Relaxed structures from a DFT study of HfCp2Cl2 adsorbed on bare Cu2O(111)

They can include metastable forms and reference structures, such as a clean host or a free molecule. Learned potentials proposed many of the starting structures, and made any amorphous part.

A slab (C10Cl2Cu64H10HfO32), relaxed in r2SCAN+rVV10 with the first 48 atoms held:
119
Lattice="11.9648 0 0 -5.9824 10.3618 0 0 0 30" pbc="T T F"
O 3.5 1.739 5
O 9.482 1.739 5
O 0.509 6.92 5
O 6.491 6.92 5
Cu -1.04 2.603 5.627
Cu 4.942 2.603 5.627
Cu -4.031 7.784 5.627
Cu 1.951 7.784 5.627
Cu 3.378 0.077 5.687
Cu 9.361 0.077 5.687
Cu 2.124 2.662 5.716
Cu 8.107 2.662 5.716
Cu 0.387 5.258 5.687
Cu 6.369 5.258 5.687
Cu -0.867 7.843 5.716
Cu 5.116 7.843 5.716
O 0.505 3.472 6.111
O 6.487 3.472 6.111
O -2.486 8.653 6.111
O 3.496 8.653 6.111
Cu -2.011 4.684 6.224
Cu 3.971 4.684 6.224
Cu -5.002 9.865 6.224
Cu 0.98 9.865 6.224
O -0.15 0.395 7.472
O 5.833 0.395 7.472
O -3.141 5.576 7.472
O 2.841 5.576 7.472
Cu 0.05 3.676 7.914
Cu 6.032 3.676 7.914
Cu -2.941 8.857 7.914
Cu 3.041 8.857 7.914
Cu 1.334 1.229 8.211
Cu 4.325 1.218 8.158
Cu 7.316 1.229 8.211
Cu 10.307 1.218 8.158
Cu -1.658 6.41 8.211
Cu 1.334 6.399 8.158
Cu 4.325 6.41 8.211
Cu 7.316 6.399 8.158
Cu 2.772 3.872 8.253
Cu 8.754 3.872 8.253
Cu -0.219 9.053 8.253
Cu 5.763 9.053 8.253
O 2.842 2.11 8.836
O 8.824 2.11 8.836
O -0.149 7.291 8.836
O 5.833 7.291 8.836
O -0.306 3.819 9.739
O 2.723 8.942 9.741
O -3.308 9.18 9.716
O 5.842 3.772 9.753
Cu 1.274 4.633 10.291
Cu 7.285 4.793 10.319
Cu 4.346 4.601 10.446
Cu -1.75 4.796 10.368
Cu 2.818 7.201 10.376
Cu 4.205 9.819 10.441
Cu -0.317 2.124 10.492
Cu 5.798 2.063 10.46
Cu -3.295 7.487 10.47
Cu 1.243 9.803 10.451
Cu -1.781 9.932 10.452
Cu -4.804 9.967 10.478
Cu 8.773 1.877 10.662
Cu 2.738 2.242 10.651
Cu 5.788 7.134 10.662
Cu -0.395 7.251 10.659
O 2.812 5.451 10.985
O -3.217 5.732 11.015
O 5.748 0.338 11.129
O 11.621 0.4 11.172
O 8.776 1.598 12.496
O 2.639 2.429 12.471
Cu 8.556 4.584 12.502
Cu 1.755 5.638 12.541
O 5.821 6.984 12.493
O -0.701 7.247 12.487
Cu 7.204 8.231 12.663
Cu -2.138 8.404 12.701
Cu 2.589 0.608 12.751
Cu 4.384 2.979 12.759
Cu 1.018 3.244 12.827
Cu 6.003 5.179 12.839
Cu 4.145 7.755 12.762
Cu 2.712 10.151 12.834
Cu 5.448 0.152 12.945
Cu 10.136 2.762 12.937
Cu 0.988 7.894 12.877
Cu 5.483 10.21 12.941
Cu 7.309 2.593 12.978
Cu -0.638 5.461 12.953
O 2.603 8.447 13.421
O 5.906 3.528 13.569
O -0.518 3.789 13.618
O -3.521 9.332 13.601
H 8.051 6.576 14.601
Cl 5.739 9.618 14.994
Cl -0.837 9.998 14.995
H 3.51 2.192 15.051
H 0.829 1.983 15.165
H -1.463 7.271 15.432
C -3.671 7.065 15.536
Hf -3.574 9.637 15.644
C 2.932 1.736 15.843
C 1.534 1.626 15.903
C -2.385 7.43 15.971
H 6.294 7.337 16.469
C 7.363 7.471 16.52
C 3.47 1.141 17.019
C 1.199 0.953 17.112
C -2.513 8.082 17.226
H 4.517 1.07 17.263
H 0.2 0.712 17.439
C -3.888 8.081 17.572
C 2.395 0.705 17.813
H -1.698 8.468 17.819
H -4.323 8.47 18.478
H 2.482 0.22 18.772

A slab (C10Cl2Cu64H10HfO32), relaxed in r2SCAN+rVV10 with the first 48 atoms held:
119
Lattice="11.9648 0 0 -5.9824 10.3618 0 0 0 30" pbc="T T F"
O 3.5 1.739 5
O 9.482 1.739 5
O 0.509 6.92 5
O 6.491 6.92 5
Cu -1.04 2.603 5.627
Cu 4.942 2.603 5.627
Cu -4.031 7.784 5.627
Cu 1.951 7.784 5.627
Cu 3.378 0.077 5.687
Cu 9.361 0.077 5.687
Cu 2.124 2.662 5.716
Cu 8.107 2.662 5.716
Cu 0.387 5.258 5.687
Cu 6.369 5.258 5.687
Cu -0.867 7.843 5.716
Cu 5.116 7.843 5.716
O 0.505 3.472 6.111
O 6.487 3.472 6.111
O -2.486 8.653 6.111
O 3.496 8.653 6.111
Cu -2.011 4.684 6.224
Cu 3.971 4.684 6.224
Cu -5.002 9.865 6.224
Cu 0.98 9.865 6.224
O -0.15 0.395 7.472
O 5.833 0.395 7.472
O -3.141 5.576 7.472
O 2.841 5.576 7.472
Cu 0.05 3.676 7.914
Cu 6.032 3.676 7.914
Cu -2.941 8.857 7.914
Cu 3.041 8.857 7.914
Cu 1.334 1.229 8.211
Cu 4.325 1.218 8.158
Cu 7.316 1.229 8.211
Cu 10.307 1.218 8.158
Cu -1.658 6.41 8.211
Cu 1.334 6.399 8.158
Cu 4.325 6.41 8.211
Cu 7.316 6.399 8.158
Cu 2.772 3.872 8.253
Cu 8.754 3.872 8.253
Cu -0.219 9.053 8.253
Cu 5.763 9.053 8.253
O 2.842 2.11 8.836
O 8.824 2.11 8.836
O -0.149 7.291 8.836
O 5.833 7.291 8.836
O 5.767 3.754 9.749
O -0.173 4.003 9.735
O -3.344 8.951 9.722
O 2.801 9.015 9.753
Cu 1.23 9.829 10.317
Cu -4.756 9.983 10.332
Cu 5.693 2.014 10.388
Cu 4.301 4.647 10.447
Cu 7.257 4.614 10.448
Cu -1.836 9.766 10.425
Cu 4.273 9.97 10.36
Cu -0.16 2.305 10.478
Cu -1.692 4.764 10.472
Cu 1.339 4.782 10.476
Cu -3.271 7.253 10.455
Cu 2.842 7.313 10.486
Cu 2.761 1.959 10.663
Cu 8.964 2.076 10.667
Cu 5.773 7.057 10.661
Cu -0.156 7.415 10.654
O 5.664 0.267 11.002
O -0.244 0.549 11.017
O 8.722 5.531 11.136
O 2.862 5.586 11.159
O 2.662 1.817 12.495
O 9.182 2.04 12.503
O 5.708 6.775 12.494
O -0.147 7.6 12.477
Cu 5.898 9.761 12.505
Cu 6.708 0.434 12.573
Cu 1.283 3.053 12.69
Cu -1.35 3.216 12.687
Cu 2.474 0.013 12.847
Cu 4.337 2.583 12.778
Cu 5.791 4.967 12.838
Cu -0.096 5.78 12.759
Cu -1.883 8.17 12.757
Cu 1.481 8.407 12.827
Cu 7.492 2.692 12.877
Cu 2.972 5.083 12.942
Cu 4.338 7.926 12.938
Cu 9.113 0.253 12.955
Cu -2.973 5.294 12.95
Cu 7.166 7.782 12.981
O 5.885 3.264 13.427
O 0.028 4.142 13.608
O -3.4 8.722 13.575
O 3.021 8.942 13.619
H -0.375 1.409 14.571
Cl 2.723 4.558 15.004
Cl -2.667 4.737 14.993
H 1.43 7.272 15.101
H -1.265 7.302 15.156
C -0.212 1.892 15.526
Hf 0.042 4.464 15.65
H 2.001 1.947 15.669
C -0.609 6.883 15.907
C 0.794 6.865 15.876
C 1.04 2.176 16.102
H 9.685 2.309 16.224
C -1.217 2.372 16.394
C -1.028 6.236 17.105
C 1.251 6.218 17.059
C 0.816 2.848 17.332
H 2.282 6.048 17.321
H -2.051 6.089 17.412
C -0.587 2.952 17.517
C 0.126 5.877 17.828
H 1.581 3.184 18.015
H -1.094 3.384 18.364
H 0.147 5.375 18.783

A slab (C10Cl2Cu64H10HfO32), relaxed in r2SCAN+rVV10 with the first 48 atoms held:
119
Lattice="11.9648 0 0 -5.9824 10.3618 0 0 0 30" pbc="T T F"
O 3.5 1.739 5
O 9.482 1.739 5
O 0.509 6.92 5
O 6.491 6.92 5
Cu -1.04 2.603 5.627
Cu 4.942 2.603 5.627
Cu -4.031 7.784 5.627
Cu 1.951 7.784 5.627
Cu 3.378 0.077 5.687
Cu 9.361 0.077 5.687
Cu 2.124 2.662 5.716
Cu 8.107 2.662 5.716
Cu 0.387 5.258 5.687
Cu 6.369 5.258 5.687
Cu -0.867 7.843 5.716
Cu 5.116 7.843 5.716
O 0.505 3.472 6.111
O 6.487 3.472 6.111
O -2.486 8.653 6.111
O 3.496 8.653 6.111
Cu -2.011 4.684 6.224
Cu 3.971 4.684 6.224
Cu -5.002 9.865 6.224
Cu 0.98 9.865 6.224
O -0.15 0.395 7.472
O 5.833 0.395 7.472
O -3.141 5.576 7.472
O 2.841 5.576 7.472
Cu 0.05 3.676 7.914
Cu 6.032 3.676 7.914
Cu -2.941 8.857 7.914
Cu 3.041 8.857 7.914
Cu 1.334 1.229 8.211
Cu 4.325 1.218 8.158
Cu 7.316 1.229 8.211
Cu 10.307 1.218 8.158
Cu -1.658 6.41 8.211
Cu 1.334 6.399 8.158
Cu 4.325 6.41 8.211
Cu 7.316 6.399 8.158
Cu 2.772 3.872 8.253
Cu 8.754 3.872 8.253
Cu -0.219 9.053 8.253
Cu 5.763 9.053 8.253
O 2.842 2.11 8.836
O 8.824 2.11 8.836
O -0.149 7.291 8.836
O 5.833 7.291 8.836
O -0.239 3.692 9.736
O 5.773 3.904 9.741
O -3.37 9.062 9.706
O 2.766 9.089 9.737
Cu 7.338 4.74 10.298
Cu 5.674 2.185 10.39
Cu -1.681 4.647 10.418
Cu 1.256 4.598 10.369
Cu 4.244 4.689 10.395
Cu -3.23 7.335 10.386
Cu 2.768 7.36 10.418
Cu -1.875 9.944 10.364
Cu 1.262 9.946 10.414
Cu -0.201 2.009 10.534
Cu -4.799 9.942 10.508
Cu 4.234 9.884 10.552
Cu 2.397 1.872 10.701
Cu 8.62 2.183 10.657
Cu 5.641 7.212 10.663
Cu -0.182 7.287 10.664
O 5.665 0.426 10.933
O -3.141 5.599 11.036
O 2.732 5.578 10.956
O 11.673 0.339 11.347
Cu 4.052 2.915 12.131
O 8.438 2.352 12.493
O 5.532 7.118 12.516
O -0.237 7.272 12.508
Cu 10.143 3.04 12.631
Cu -0.168 5.438 12.592
Cu 7.791 5.486 12.616
Cu -1.824 8.189 12.596
Cu 7.136 8.018 12.685
Cu 5.579 0.384 12.776
Cu 2.752 0.506 12.85
Cu 8.509 0.527 12.78
Cu 2.619 5.383 12.787
Cu 4.046 8.174 12.788
Cu 1.271 8.282 12.79
Cu 1.457 2.829 12.86
O -0.166 3.672 12.927
O -3.369 9.036 12.931
Cu 6.869 3.147 13.013
Cu 5.426 5.381 13.091
Cu 0.16 0.578 13.168
O 2.699 9.205 13.376
O 3.031 2.186 13.657
O 5.255 3.666 13.742
Cl 5.413 0.62 14.886
Cl 2.662 5.098 14.897
H 11.391 0.164 15.047
C 0.39 0.696 15.143
Hf 4.082 2.868 15.251
H -0.303 2.807 15.455
H -4.163 9.358 15.48
C 1.568 0.034 15.638
C 0.449 2.05 15.619
H 7.131 3.22 16.05
H 5.674 5.475 16.099
C 2.315 0.948 16.365
C 1.619 2.211 16.351
C 6.198 3.366 16.575
C 5.434 4.549 16.601
H 3.191 0.689 16.946
H 1.832 3.082 16.956
C 5.506 2.383 17.32
C 4.266 4.298 17.358
H 5.837 1.371 17.489
H 3.479 5.008 17.558
C 4.315 2.961 17.806
H 3.573 2.467 18.413

A slab (C10Cl2Cu64H10HfO32), relaxed in r2SCAN+rVV10 with the first 48 atoms held:
119
Lattice="11.9648 0 0 -5.9824 10.3618 0 0 0 30" pbc="T T F"
O 3.5 1.739 5
O 9.482 1.739 5
O 0.509 6.92 5
O 6.491 6.92 5
Cu -1.04 2.603 5.627
Cu 4.942 2.603 5.627
Cu -4.031 7.784 5.627
Cu 1.951 7.784 5.627
Cu 3.378 0.077 5.687
Cu 9.361 0.077 5.687
Cu 2.124 2.662 5.716
Cu 8.107 2.662 5.716
Cu 0.387 5.258 5.687
Cu 6.369 5.258 5.687
Cu -0.867 7.843 5.716
Cu 5.116 7.843 5.716
O 0.505 3.472 6.111
O 6.487 3.472 6.111
O -2.486 8.653 6.111
O 3.496 8.653 6.111
Cu -2.011 4.684 6.224
Cu 3.971 4.684 6.224
Cu -5.002 9.865 6.224
Cu 0.98 9.865 6.224
O -0.15 0.395 7.472
O 5.833 0.395 7.472
O -3.141 5.576 7.472
O 2.841 5.576 7.472
Cu 0.05 3.676 7.914
Cu 6.032 3.676 7.914
Cu -2.941 8.857 7.914
Cu 3.041 8.857 7.914
Cu 1.334 1.229 8.211
Cu 4.325 1.218 8.158
Cu 7.316 1.229 8.211
Cu 10.307 1.218 8.158
Cu -1.658 6.41 8.211
Cu 1.334 6.399 8.158
Cu 4.325 6.41 8.211
Cu 7.316 6.399 8.158
Cu 2.772 3.872 8.253
Cu 8.754 3.872 8.253
Cu -0.219 9.053 8.253
Cu 5.763 9.053 8.253
O 2.842 2.11 8.836
O 8.824 2.11 8.836
O -0.149 7.291 8.836
O 5.833 7.291 8.836
O 5.709 3.765 9.74
O -0.315 4.003 9.716
O -3.295 8.998 9.739
O 2.845 8.95 9.753
Cu -1.716 9.816 10.29
Cu 4.288 9.97 10.321
Cu 5.806 2.024 10.377
Cu 7.194 4.636 10.444
Cu 1.351 9.784 10.447
Cu -4.742 9.975 10.364
Cu -0.302 2.308 10.468
Cu 4.23 4.625 10.454
Cu -1.812 4.786 10.482
Cu 1.209 4.753 10.46
Cu 2.804 7.243 10.465
Cu -3.307 7.302 10.492
Cu 8.783 1.963 10.663
Cu 2.593 2.064 10.659
Cu 5.779 7.057 10.661
Cu -0.253 7.418 10.651
O 5.801 0.277 10.988
O -0.229 0.551 11.006
O 2.755 5.519 11.141
O 8.627 5.579 11.175
Cu 4.739 0.445 12.544
O 8.819 1.821 12.494
O 2.286 2.054 12.487
O 5.779 6.778 12.495
O -0.353 7.604 12.471
Cu 5.585 9.775 12.504
Cu -1.757 3.064 12.663
Cu 0.852 3.218 12.704
Cu 1.389 8.171 12.747
Cu 8.997 0.013 12.827
Cu 7.14 2.585 12.758
Cu 5.694 4.969 12.834
Cu -0.404 5.782 12.753
Cu -1.975 8.415 12.827
Cu 3.975 2.706 12.873
Cu 8.489 5.042 12.949
Cu 7.141 7.937 12.942
Cu 2.346 0.267 12.953
Cu 2.478 5.304 12.958
Cu 4.317 7.786 12.966
O 5.59 3.263 13.415
O -0.519 4.152 13.622
O 2.913 8.722 13.552
O -3.51 8.958 13.622
H 10.863 1.434 14.681
Cl 8.736 4.439 14.999
Cl 2.162 4.805 15.01
H 0.501 7.385 15.023
H -2.18 7.161 15.164
H 1.429 2.043 15.338
C -0.775 1.915 15.594
Hf -0.58 4.469 15.661
C -0.068 6.934 15.825
C 0.55 2.233 15.937
C -1.465 6.817 15.899
C 10.345 2.362 16.639
H 9.271 2.27 16.666
C 0.483 6.358 17.004
C -1.786 6.155 17.118
C 0.533 2.895 17.195
H 1.532 6.299 17.241
H -2.781 5.912 17.457
C -0.812 2.941 17.637
H 1.399 3.26 17.726
C -0.582 5.925 17.812
H -1.166 3.345 18.571
H -0.483 5.46 18.78
